Relaxed structures from a DFT study of interstitial H in amorphous In2O3

They can include metastable forms and reference structures, such as a clean host or a free molecule. Learned potentials proposed many of the starting structures, and made any amorphous part.

A periodic cell (HIn72O108, charge +1), relaxed in HSE06:
181
Lattice="13.4489 0 0 0 13.4489 0 0 0 13.4489" pbc="T T T"
O 9.097 3.915 0.237
In 2.229 12.575 0.21
In 2.34 7.643 0.282
In 5.061 10.28 0.308
In 13.317 10.452 0.4
O 9.663 0.59 0.519
O 3.976 6.42 0.513
O 6.788 1.693 0.565
In 10.688 8.348 0.868
O 12.106 1.702 0.971
O 3.4 0.617 1.131
O 7.073 7.499 1.091
O 3.475 11.281 1.127
In 8.502 12.001 1.119
In 7.961 5.509 1.217
O 6.986 10.533 1.23
In 10.166 2.544 1.348
O 1.395 9.184 1.313
In 11.584 13.122 1.255
O 1.01 6.38 1.427
O 0.428 12.355 1.354
In 2.179 2.209 1.6
In 12.681 5.056 1.676
O 4.405 8.901 1.743
O 3.506 3.844 1.754
O 10.36 11.579 1.905
O 11.62 6.796 2.046
O 12.254 9.486 1.954
O 0.693 3.625 2.218
In 5.069 7.022 2.185
In 7.267 1.444 2.629
O 6.158 5.137 2.555
In 7.512 9.055 2.593
O 9.566 8.697 2.708
In 2.857 9.995 2.712
O 11.335 3.709 2.791
In 13.445 7.903 2.816
O 7.713 12.932 2.781
O 8.827 2.68 2.938
In 1.998 5.18 2.95
O 8.869 5.652 3.181
In 12.809 2.277 3.259
O 12.018 0.293 3.383
O 1.349 1.245 3.355
In 11.025 10.245 3.439
In 0.557 12.742 3.443
In 4.774 3.834 3.46
O 3.53 6.431 3.588
O 5.567 1.98 3.652
In 10.396 6.98 3.843
O 6.414 7.671 3.848
O 0.226 5.935 3.87
O 2.131 11.567 4.019
O 1.411 8.79 4.07
In 9.833 3.828 4.401
In 7.075 5.786 4.375
O 11.867 8.42 4.45
O 7.339 10.117 4.448
O 12.766 11.302 4.412
O 2.917 3.745 4.478
O 3.924 9.657 4.548
In 7.591 12.227 4.78
O 9.869 11.253 4.861
O 5.478 12.576 4.906
O 13.397 3.069 5.154
In 2.899 7.716 5.178
In 1.863 2.057 5.277
O 10.963 5.448 5.345
In 11.454 12.722 5.296
O 7.692 0.802 5.441
O 5.509 4.611 5.358
In 5.714 9.094 5.41
In 5.559 1.065 5.528
In 0.828 10.196 5.545
In 3.673 11.807 5.473
O 10.472 2.243 5.636
O 8.226 4.687 5.74
In 13.202 5.227 5.734
O 9.517 7.768 5.726
O 13.339 0.372 5.914
O 3.304 0.66 6.087
In 8.799 9.738 6.064
In 3.543 4.729 6.329
O 4.696 7.431 6.279
O 1.974 6.053 6.351
In 11.522 8.277 6.533
In 12.197 2.22 6.824
O 2.024 8.8 6.836
O 2.001 11.461 6.816
O 12.732 9.898 6.902
O 4.755 10.647 6.94
O 7.852 11.459 6.869
In 9.083 1.275 6.962
In 9.393 5.946 7.024
O 2.353 3.063 7.125
O 7.118 8.754 7.082
O 10.542 13.065 7.073
O 5.489 2.232 7.248
In 6.623 4.071 7.162
O 12.913 6.847 7.192
In 0.982 13.133 7.538
O 12.874 4.114 7.568
O 10.17 10.057 7.829
O 4.768 5.037 8.015
In 5.722 7.186 8.031
In 3.637 1.597 8.137
O 7.445 5.916 8.111
In 1.377 7.274 8.107
O 8.056 2.886 8.166
In 3.26 9.88 8.161
In 6.468 10.546 8.185
O 10.504 7.372 8.274
O 10.751 1.832 8.442
O 0.029 1.499 8.466
O 10.249 4.72 8.473
In 9.283 11.988 8.458
O 8.145 0.246 8.587
In 0.997 3.417 8.806
In 12.008 5.71 8.793
In 12.223 10.344 8.812
O 2.416 0.067 9.017
O 5.249 8.989 9.045
O 13.155 12.194 9.07
O 0.842 5.621 9.309
In 6.807 1.615 9.356
In 9.318 8.719 9.368
O 2.8 8.137 9.479
In 9.671 3.1 9.638
In 11.897 0.573 9.657
O 4.916 1.028 9.747
O 2.954 3.002 9.668
O 0.151 8.96 9.709
O 8.185 10.477 9.711
O 5.84 11.766 9.723
O 2.781 10.987 9.939
In 4.42 4.534 10.049
In 7.453 5.617 10.227
O 5.465 6.447 10.262
O 10.434 12.572 10.332
O 6.333 3.748 10.35
O 11.002 9.539 10.389
In 4.171 12.658 10.412
In 1.217 12.455 10.575
O 8.238 7.511 10.724
O 11.842 6.104 10.897
In 4.768 8.27 10.901
O 0.514 3.416 10.958
In 1.853 9.325 10.997
O 8.111 1.732 11.093
O 8.973 4.468 11.066
O 11.009 1.987 11.243
In 12.452 8.034 11.186
In 6.989 11.274 11.337
O 13.157 0.29 11.445
In 1.068 5.405 11.361
In 2.572 2.291 11.598
O 3.083 4.818 11.693
O 2.711 0.032 11.761
In 9.567 0.474 11.854
O 1.004 7.376 11.998
In 10.475 10.842 11.956
H 12.656 13.064 12.013
O 6.221 9.412 12.1
O 1.147 11.024 12.196
In 10.432 5.206 12.348
O 3.453 8.923 12.322
In 7.41 3.152 12.431
O 8.596 12.07 12.397
O 5.358 12.323 12.433
In 12.782 2.417 12.493
O 4.442 2.552 12.519
In 7.904 8.162 12.703
O 12.05 9.077 12.845
O 11.882 11.997 12.918
O 6.513 4.856 13.141
O 1.298 2.112 13.191
O 12.113 4.365 13.218
O 9.353 9.546 13.151
In 5.074 0.748 13.398
In 4.433 4.515 13.377
O 9.474 6.717 13.413

A periodic cell (HIn72O108, charge +1), relaxed in r2SCAN:
181
Lattice="13.4489 0 0 0 13.4489 0 0 0 13.4489" pbc="T T T"
O 9.069 3.907 0.244
In 5.006 10.283 0.223
In 1.937 12.863 0.189
In 2.366 7.707 0.315
O 6.691 1.7 0.429
In 13.263 10.479 0.413
O 9.626 0.579 0.526
O 3.983 6.453 0.527
In 10.651 8.34 0.876
O 12.099 1.669 1.022
O 7.036 7.508 1.103
In 8.465 11.983 1.088
O 3.505 0.529 1.22
In 7.93 5.494 1.223
O 6.902 10.537 1.222
O 3.398 11.45 1.204
In 10.165 2.538 1.339
O 1.379 9.254 1.313
In 11.555 13.086 1.291
O 1.006 6.412 1.405
O 0.348 12.35 1.47
In 2.287 2.198 1.639
H 3.77 12.26 1.622
O 3.518 3.883 1.734
In 12.669 5.05 1.672
O 4.282 8.943 1.679
O 11.592 6.781 2.042
O 12.223 9.467 1.962
O 10.295 11.561 1.954
O 0.716 3.618 2.129
In 5.062 7.066 2.189
In 7.202 1.445 2.492
O 6.155 5.149 2.554
In 7.503 9.075 2.584
O 9.546 8.679 2.735
O 7.662 12.939 2.739
O 11.32 3.708 2.801
In 13.412 7.894 2.816
In 2.779 9.964 2.777
O 8.771 2.67 2.9
In 1.999 5.179 2.92
In 12.826 2.276 3.209
O 8.861 5.633 3.189
O 1.379 1.263 3.333
O 11.97 0.306 3.419
In 4.775 3.841 3.455
In 11.004 10.231 3.458
O 5.542 1.964 3.612
O 3.527 6.438 3.588
In 0.537 12.783 3.582
O 0.203 5.913 3.836
O 6.389 7.682 3.849
In 10.387 6.955 3.86
O 2.139 11.568 4.044
O 1.382 8.768 4.088
In 9.8 3.8 4.378
In 7.069 5.791 4.391
O 7.327 10.117 4.447
O 12.731 11.264 4.429
O 2.894 3.734 4.455
O 11.858 8.401 4.469
O 3.908 9.618 4.554
In 7.624 12.236 4.752
O 5.49 12.561 4.841
O 9.828 11.275 4.863
O 13.375 3.072 5.145
In 2.888 7.691 5.199
In 1.836 2.022 5.299
In 11.426 12.736 5.276
O 5.506 4.588 5.358
O 10.963 5.413 5.365
In 5.707 9.088 5.428
O 7.703 0.797 5.454
In 5.571 1.054 5.503
In 3.692 11.825 5.493
O 10.461 2.21 5.62
In 0.824 10.192 5.572
O 0.114 0.274 5.736
O 8.221 4.642 5.734
In 13.219 5.245 5.736
O 9.492 7.736 5.731
O 3.343 0.638 6.093
In 8.79 9.721 6.053
In 3.541 4.73 6.314
O 4.698 7.393 6.291
O 1.94 6.035 6.357
In 11.502 8.285 6.56
In 12.163 2.295 6.819
O 2.03 8.775 6.857
O 12.743 9.896 6.923
O 4.785 10.638 6.92
O 2.046 11.418 6.852
O 7.877 11.462 6.87
In 9.092 1.262 6.977
In 9.406 5.895 7.024
O 2.383 3.064 7.115
O 7.126 8.731 7.104
O 10.608 13.068 7.092
In 6.628 4.043 7.168
O 12.909 6.857 7.208
O 5.531 2.177 7.279
In 1.038 13.129 7.512
O 12.883 4.144 7.587
O 10.181 10.014 7.801
O 4.772 4.991 8.014
O 7.461 5.892 8.098
In 5.733 7.178 8.05
In 3.663 1.616 8.156
O 8.076 2.866 8.173
In 1.352 7.287 8.153
In 3.275 9.866 8.165
In 6.493 10.547 8.182
O 0.088 1.525 8.283
O 10.505 7.331 8.29
O 10.797 1.823 8.466
O 10.251 4.672 8.498
In 9.332 11.97 8.466
O 8.18 0.219 8.601
In 1.018 3.434 8.8
In 11.995 5.706 8.823
In 12.223 10.364 8.827
O 2.474 0.061 9.016
O 5.225 9.022 9.049
O 13.182 12.204 9.036
In 6.812 1.575 9.345
O 0.834 5.608 9.343
In 9.306 8.691 9.35
O 2.806 8.119 9.543
In 11.998 0.597 9.682
O 2.915 2.996 9.695
In 9.673 3.045 9.683
O 0.159 8.946 9.694
O 8.201 10.463 9.704
O 5.895 11.831 9.686
O 4.917 1.06 9.84
O 2.744 10.981 9.931
In 4.414 4.511 10.055
In 7.471 5.597 10.217
O 5.502 6.456 10.206
O 10.506 12.54 10.316
In 4.154 12.614 10.318
O 6.335 3.719 10.37
O 10.996 9.515 10.378
In 1.179 12.486 10.598
O 8.271 7.48 10.722
O 11.871 6.07 10.945
In 4.714 8.229 10.895
In 1.83 9.363 11.03
O 0.089 0.726 11.121
O 8.168 1.723 11.051
O 8.972 4.45 11.087
O 0.632 3.46 11.168
In 12.437 8.029 11.186
O 11.016 1.965 11.283
In 6.993 11.24 11.323
In 1.136 5.482 11.401
In 2.346 2.095 11.535
O 3.188 5.125 11.638
In 9.606 0.433 11.847
O 2.851 13.431 11.786
O 1.013 7.471 12.027
In 10.481 10.815 11.966
O 6.217 9.364 12.055
O 1.135 11.098 12.241
In 7.434 3.161 12.388
In 10.435 5.181 12.376
O 3.476 9.034 12.356
O 8.598 12.055 12.371
In 12.8 2.293 12.526
O 4.16 2.58 12.525
O 5.356 12.204 12.461
In 7.88 8.134 12.693
O 12.013 9.069 12.846
O 11.849 11.948 12.983
O 6.497 4.871 13.105
In 4.97 0.748 13.202
O 9.299 9.553 13.184
O 12.062 4.259 13.265
In 4.41 4.55 13.324
O 1.284 1.617 13.352
O 9.443 6.703 13.425

A periodic cell (HIn72O108, charge +1), relaxed in HSE06:
181
Lattice="13.4489 0 0 0 13.4489 0 0 0 13.4489" pbc="T T T"
O 9.063 3.904 0.244
In 1.944 12.851 0.167
In 2.341 7.687 0.302
In 5.047 10.3 0.253
In 13.28 10.461 0.422
O 9.644 0.579 0.516
O 6.704 1.7 0.458
O 3.947 6.435 0.551
In 10.678 8.321 0.877
O 12.099 1.665 1.004
O 7.047 7.503 1.094
In 8.485 11.996 1.109
O 3.48 0.523 1.209
In 7.93 5.5 1.217
O 6.952 10.528 1.235
O 3.411 11.448 1.197
In 10.176 2.54 1.327
O 1.409 9.249 1.304
In 11.574 13.085 1.284
O 0.987 6.415 1.434
O 0.364 12.35 1.462
In 2.261 2.19 1.634
H 3.755 12.265 1.614
O 3.508 3.857 1.739
In 12.666 5.043 1.653
O 4.329 8.966 1.693
O 12.242 9.454 1.977
O 10.308 11.587 1.977
O 0.708 3.624 2.141
O 11.597 6.766 2.063
In 5.051 7.071 2.184
In 7.227 1.452 2.51
O 6.137 5.156 2.552
In 7.515 9.062 2.591
O 9.556 8.674 2.721
O 7.658 12.944 2.746
O 11.328 3.699 2.795
In 13.409 7.876 2.846
In 2.792 9.959 2.772
O 8.804 2.657 2.901
In 1.991 5.178 2.932
In 12.823 2.277 3.222
O 8.85 5.639 3.184
O 1.367 1.27 3.333
O 11.988 0.305 3.424
In 4.767 3.839 3.454
In 11.011 10.223 3.452
O 5.575 1.987 3.617
O 3.509 6.451 3.577
In 0.548 12.778 3.58
O 6.39 7.683 3.838
O 0.227 5.915 3.876
In 10.377 6.962 3.86
O 2.155 11.571 4.02
O 1.385 8.776 4.09
In 9.801 3.816 4.371
In 7.054 5.793 4.372
O 12.74 11.265 4.436
O 2.896 3.728 4.46
O 11.854 8.392 4.473
O 7.331 10.113 4.451
O 3.911 9.617 4.554
In 7.595 12.225 4.755
O 9.847 11.24 4.869
O 5.473 12.562 4.855
O 13.359 3.06 5.16
In 2.894 7.695 5.196
In 1.822 2.016 5.3
O 5.496 4.609 5.347
In 11.429 12.717 5.267
O 10.951 5.428 5.356
In 5.708 9.095 5.423
O 7.69 0.773 5.458
In 5.564 1.056 5.489
In 3.678 11.82 5.49
In 0.813 10.18 5.578
O 0.138 0.262 5.731
O 10.435 2.264 5.652
O 8.209 4.678 5.726
In 13.202 5.236 5.744
O 9.502 7.757 5.738
O 3.343 0.652 6.078
In 8.791 9.731 6.071
In 3.539 4.71 6.314
O 4.7 7.419 6.291
O 1.968 6.036 6.364
In 11.508 8.269 6.557
In 12.133 2.318 6.84
O 2.025 11.419 6.829
O 2.023 8.77 6.851
O 12.74 9.866 6.938
O 4.765 10.648 6.935
O 7.863 11.457 6.878
In 9.075 1.261 6.964
In 9.392 5.915 7.021
O 2.369 3.061 7.112
O 7.112 8.748 7.093
O 10.575 13.084 7.051
O 5.51 2.212 7.227
In 6.623 4.055 7.15
O 12.911 6.846 7.22
In 1.016 13.121 7.514
O 12.882 4.149 7.597
O 10.179 10.047 7.837
O 4.771 4.995 8.004
In 5.733 7.186 8.039
In 3.66 1.62 8.123
O 7.451 5.898 8.097
In 1.378 7.256 8.13
O 8.059 2.872 8.167
In 3.261 9.86 8.156
In 6.478 10.548 8.19
O 0.059 1.527 8.28
O 10.489 7.351 8.282
O 10.778 1.821 8.476
O 10.248 4.686 8.476
In 9.318 11.983 8.461
O 8.172 0.229 8.593
In 1.017 3.414 8.798
In 11.983 5.716 8.819
In 12.228 10.351 8.837
O 2.456 0.073 8.99
O 5.22 9.011 9.041
O 13.165 12.2 9.034
In 6.823 1.591 9.348
O 0.851 5.591 9.331
In 9.323 8.715 9.38
O 2.789 8.13 9.518
In 11.972 0.6 9.688
O 2.927 2.991 9.686
In 9.665 3.066 9.663
O 0.153 8.974 9.745
O 8.186 10.473 9.709
O 5.85 11.782 9.725
O 4.929 1.038 9.754
O 2.724 10.992 9.906
In 4.434 4.51 10.035
In 7.469 5.613 10.21
O 5.501 6.468 10.199
In 4.122 12.634 10.27
O 10.481 12.561 10.326
O 6.341 3.736 10.374
O 11.005 9.527 10.406
In 1.158 12.495 10.596
O 8.263 7.494 10.726
O 11.825 6.094 10.915
In 4.74 8.247 10.89
In 1.846 9.371 11.02
O 0.03 0.694 11.133
O 8.142 1.725 11.066
O 8.969 4.46 11.071
O 0.662 3.452 11.169
In 12.455 8.017 11.201
O 10.997 1.978 11.281
In 6.987 11.251 11.339
In 1.203 5.462 11.363
In 2.396 2.119 11.549
O 3.225 5.066 11.638
In 9.588 0.449 11.847
O 2.837 13.435 11.752
O 1.035 7.42 12.012
In 10.475 10.832 11.969
O 6.227 9.374 12.076
O 1.144 11.108 12.238
O 3.474 9.001 12.336
In 7.431 3.16 12.401
In 10.428 5.178 12.364
O 8.6 12.052 12.386
In 12.803 2.29 12.507
O 4.201 2.555 12.543
O 5.389 12.216 12.518
In 7.902 8.145 12.7
O 12.069 9.01 12.88
O 11.853 11.898 13.013
O 6.489 4.846 13.133
O 9.347 9.527 13.167
In 4.994 0.737 13.256
O 1.296 1.63 13.328
O 12.047 4.258 13.255
In 4.416 4.538 13.346
O 9.454 6.692 13.425

A periodic cell (HIn72O108, charge +1), relaxed in r2SCAN:
181
Lattice="13.4489 0 0 0 13.4489 0 0 0 13.4489" pbc="T T T"
In 4.948 10.347 0.248
O 9.095 3.916 0.253
In 2.385 7.704 0.304
O 6.753 1.726 0.442
In 13.275 10.472 0.371
In 2.143 12.876 0.389
O 9.63 0.601 0.538
O 4.012 6.45 0.506
In 10.63 8.347 0.884
O 12.114 1.674 1.028
O 7.044 7.516 1.111
O 3.3 11.322 1.055
In 8.454 11.992 1.099
In 7.943 5.511 1.217
O 6.885 10.565 1.231
O 3.596 0.669 1.299
O 1.319 9.188 1.318
In 11.563 13.089 1.28
In 10.187 2.547 1.351
O 1.028 6.384 1.378
O 0.362 12.353 1.424
In 2.294 2.25 1.663
O 3.54 3.926 1.736
In 12.692 5.068 1.673
O 4.285 8.916 1.679
O 12.198 9.504 1.939
O 11.604 6.801 2.033
O 10.283 11.592 1.966
O 0.727 3.628 2.164
In 5.07 7.065 2.182
In 7.222 1.47 2.506
O 6.186 5.16 2.553
In 7.485 9.098 2.584
O 9.53 8.694 2.742
In 2.79 10.044 2.693
O 11.345 3.724 2.798
In 13.429 7.933 2.772
O 7.679 12.966 2.763
O 8.806 2.668 2.924
In 2.01 5.208 2.919
In 12.834 2.279 3.216
O 8.882 5.642 3.187
O 11.977 0.31 3.415
O 1.377 1.252 3.358
In 4.793 3.872 3.453
In 10.992 10.247 3.452
In 0.516 12.775 3.532
O 3.554 6.432 3.603
O 5.592 2.011 3.651
O 0.207 5.941 3.822
In 10.404 6.975 3.853
O 6.398 7.694 3.855
O 1.393 8.798 4.058
O 2.106 11.583 4.055
In 9.832 3.831 4.37
In 7.094 5.808 4.389
O 12.721 11.28 4.413
O 2.92 3.75 4.454
O 11.858 8.429 4.457
O 3.908 9.667 4.524
O 7.319 10.136 4.465
In 7.628 12.247 4.759
O 9.815 11.279 4.879
O 5.505 12.578 4.904
O 13.417 3.079 5.135
In 2.874 7.725 5.168
In 1.879 2.059 5.289
In 11.431 12.733 5.293
O 5.522 4.616 5.366
O 10.973 5.431 5.357
In 5.688 9.093 5.421
O 7.689 0.785 5.542
In 5.551 1.081 5.519
In 0.832 10.213 5.543
In 3.696 11.804 5.472
O 10.518 2.236 5.597
O 8.238 4.64 5.737
In 13.225 5.246 5.72
O 9.494 7.739 5.726
O 13.403 0.299 5.854
O 3.344 0.663 6.095
In 8.774 9.721 6.054
In 3.547 4.764 6.31
O 1.933 6.049 6.335
O 4.67 7.406 6.287
In 11.507 8.3 6.546
In 12.232 2.242 6.799
O 2.01 8.795 6.835
O 2.045 11.446 6.842
In 9.143 1.342 6.94
O 12.727 9.942 6.886
O 4.79 10.617 6.924
O 7.855 11.482 6.935
In 9.417 5.908 7.021
O 2.392 3.085 7.123
O 7.126 8.713 7.088
O 10.488 13.074 7.064
In 6.643 4.052 7.156
O 12.897 6.851 7.177
O 5.531 2.198 7.315
O 12.882 4.128 7.571
In 1.017 13.12 7.559
O 10.178 9.984 7.779
H 7.376 13.103 7.892
O 4.775 5.011 8.015
In 5.711 7.149 8.042
O 7.465 5.881 8.102
In 1.333 7.286 8.131
In 3.636 1.599 8.168
O 8.098 2.835 8.179
In 3.27 9.86 8.155
In 6.487 10.47 8.215
O 10.514 7.329 8.288
O 0.089 1.534 8.35
O 7.947 0.137 8.515
O 10.767 1.789 8.453
O 10.252 4.678 8.498
In 9.404 11.914 8.475
In 1.019 3.443 8.814
In 12.009 5.705 8.81
In 12.298 10.314 8.829
O 2.45 0.059 9.059
O 5.234 8.973 9.059
O 13.164 12.191 9.066
O 0.822 5.597 9.34
In 6.735 1.734 9.405
In 9.331 8.685 9.361
O 2.823 8.077 9.488
O 0.139 8.788 9.597
In 12.007 0.612 9.71
O 2.924 2.987 9.706
In 9.716 3.063 9.695
O 8.229 10.47 9.717
O 5.881 11.795 9.679
O 4.896 1.018 9.828
O 2.756 10.951 9.923
In 4.393 4.524 10.053
In 7.48 5.612 10.228
O 5.512 6.436 10.228
O 10.446 12.606 10.273
O 6.328 3.721 10.352
O 11.021 9.549 10.364
In 4.141 12.584 10.361
O 8.263 7.503 10.729
In 1.144 12.44 10.683
O 11.84 6.068 10.932
In 4.737 8.214 10.918
O 8.179 1.712 11.014
In 1.826 9.275 10.964
O 8.967 4.449 11.097
O 0.063 0.703 11.167
O 0.641 3.437 11.157
In 12.443 8.016 11.198
O 11.016 1.99 11.286
In 6.992 11.261 11.333
In 1.123 5.454 11.408
In 2.37 2.051 11.544
O 3.182 5.126 11.639
O 2.793 13.358 11.836
In 9.622 0.444 11.874
O 0.988 7.434 12.02
O 0.903 10.847 12.027
In 10.476 10.791 11.987
O 6.197 9.4 12.076
O 3.452 8.979 12.322
In 7.48 3.164 12.4
In 10.449 5.189 12.384
O 8.608 12.067 12.378
O 5.381 12.278 12.427
In 12.832 2.292 12.543
O 4.218 2.574 12.48
In 7.854 8.155 12.702
O 11.956 9.059 12.837
O 11.82 11.971 12.963
O 6.521 4.873 13.085
O 9.267 9.569 13.206
In 5.021 0.77 13.259
O 12.088 4.271 13.265
In 4.425 4.545 13.309
O 1.324 1.663 13.368
O 9.434 6.71 13.417

A periodic cell (HIn72O108, charge +1), relaxed in HSE06:
181
Lattice="13.4489 0 0 0 13.4489 0 0 0 13.4489" pbc="T T T"
O 9.078 3.886 0.245
In 2.224 12.549 0.248
In 2.328 7.635 0.276
In 5.074 10.291 0.317
In 13.284 10.432 0.394
O 9.655 0.578 0.509
O 6.751 1.679 0.518
O 3.964 6.416 0.536
In 10.681 8.309 0.875
O 12.122 1.674 0.958
O 3.399 0.611 1.139
O 7.068 7.491 1.099
In 8.513 12.016 1.13
In 7.953 5.497 1.212
O 7.003 10.543 1.239
O 3.486 11.275 1.155
In 11.613 13.096 1.218
In 10.199 2.529 1.331
O 1.392 9.175 1.317
O 0.999 6.368 1.418
O 0.425 12.341 1.375
In 2.192 2.213 1.612
In 12.688 5.036 1.647
O 3.521 3.847 1.755
O 4.448 8.92 1.775
O 12.237 9.463 1.959
O 10.346 11.616 1.966
O 11.618 6.768 2.059
O 0.7 3.627 2.245
In 5.071 7.023 2.189
In 7.253 1.459 2.56
O 6.171 5.139 2.558
In 7.505 9.058 2.596
O 9.555 8.684 2.715
In 2.856 9.984 2.717
O 11.347 3.698 2.781
In 13.44 7.897 2.817
O 7.699 12.954 2.789
O 8.842 2.646 2.923
In 2.003 5.189 2.945
O 8.876 5.635 3.183
In 12.817 2.265 3.259
O 12.02 0.291 3.383
O 1.364 1.241 3.37
In 11.014 10.238 3.438
In 4.783 3.843 3.454
In 0.548 12.742 3.461
O 3.532 6.439 3.594
O 5.598 1.997 3.657
O 0.247 5.954 3.885
In 10.398 6.979 3.851
O 6.425 7.67 3.86
O 2.124 11.562 4.032
O 1.406 8.794 4.071
In 9.839 3.841 4.36
In 7.087 5.785 4.379
O 12.748 11.285 4.405
O 2.934 3.762 4.476
O 11.857 8.423 4.46
O 7.325 10.126 4.465
O 3.916 9.661 4.562
In 7.592 12.232 4.774
O 9.844 11.238 4.875
O 5.481 12.579 4.929
O 13.417 3.062 5.155
In 2.882 7.719 5.183
In 1.889 2.083 5.273
O 10.964 5.444 5.342
In 11.441 12.712 5.284
O 5.52 4.612 5.359
In 5.703 9.082 5.415
O 7.667 0.769 5.543
In 5.537 1.081 5.524
In 0.826 10.211 5.542
In 3.678 11.792 5.476
O 10.503 2.27 5.607
O 8.235 4.663 5.74
In 13.209 5.243 5.737
O 9.506 7.76 5.729
O 13.292 0.307 5.923
O 3.332 0.691 6.077
In 8.78 9.733 6.065
In 3.551 4.758 6.323
O 4.686 7.416 6.28
O 1.971 6.066 6.359
In 11.512 8.297 6.54
In 12.221 2.223 6.803
O 2.015 8.814 6.839
O 2.007 11.475 6.819
In 9.129 1.342 6.918
O 12.733 9.919 6.909
O 7.832 11.478 6.933
In 9.407 5.934 7.014
O 4.759 10.633 6.956
O 10.425 13.066 7.02
O 2.371 3.091 7.122
O 7.118 8.737 7.077
In 6.639 4.065 7.151
O 12.904 6.866 7.187
O 5.507 2.235 7.28
O 12.867 4.131 7.559
In 0.962 13.122 7.57
O 10.175 10.018 7.809
H 7.352 13.12 7.887
O 4.776 5.042 8.012
In 5.712 7.158 8.032
In 3.614 1.602 8.138
O 7.453 5.894 8.104
In 1.364 7.299 8.115
O 8.084 2.832 8.172
In 3.244 9.892 8.17
In 6.466 10.476 8.218
O 10.501 7.357 8.277
O 0.048 1.533 8.38
O 10.734 1.784 8.435
O 7.917 0.144 8.517
O 10.251 4.707 8.475
In 9.373 11.931 8.468
In 0.994 3.435 8.801
In 12.01 5.715 8.792
In 12.277 10.327 8.835
O 2.408 0.079 9.034
O 5.251 8.952 9.056
O 13.138 12.197 9.096
O 0.832 5.649 9.296
In 6.72 1.758 9.405
In 9.336 8.704 9.381
O 2.804 8.149 9.489
In 11.953 0.63 9.717
O 4.892 0.994 9.735
O 2.948 3.01 9.675
In 9.709 3.098 9.654
O 0.16 8.92 9.707
O 8.207 10.479 9.716
O 5.821 11.738 9.72
O 2.729 10.998 9.93
In 4.403 4.549 10.041
In 7.464 5.622 10.222
O 6.319 3.746 10.316
O 5.489 6.442 10.261
O 10.396 12.625 10.278
O 11.017 9.553 10.387
In 4.117 12.621 10.367
O 8.253 7.506 10.728
In 1.12 12.538 10.682
O 0.524 3.479 10.943
O 11.797 6.093 10.89
In 4.754 8.246 10.914
In 1.853 9.348 11.006
O 8.068 1.687 11.067
O 8.941 4.445 11.075
O 10.927 2.033 11.248
In 12.457 8 11.189
O 13.341 0.643 11.253
In 1.118 5.423 11.344
In 6.975 11.273 11.344
In 2.51 2.212 11.558
O 3.138 4.945 11.665
O 2.754 0.009 11.807
In 9.562 0.468 11.854
O 1.011 7.382 11.993
In 10.454 10.816 11.971
O 6.221 9.4 12.101
O 1.146 11.027 12.217
In 10.423 5.177 12.349
O 3.452 8.925 12.333
In 7.427 3.136 12.438
O 8.6 12.053 12.391
O 5.361 12.292 12.442
In 12.812 2.365 12.454
O 4.393 2.558 12.471
In 7.894 8.147 12.708
O 12.057 8.987 12.864
O 11.852 11.87 12.978
O 6.502 4.836 13.128
O 1.329 2.229 13.213
O 12.072 4.306 13.228
O 9.349 9.512 13.164
In 5.022 0.744 13.332
In 4.413 4.512 13.356
O 9.454 6.683 13.418
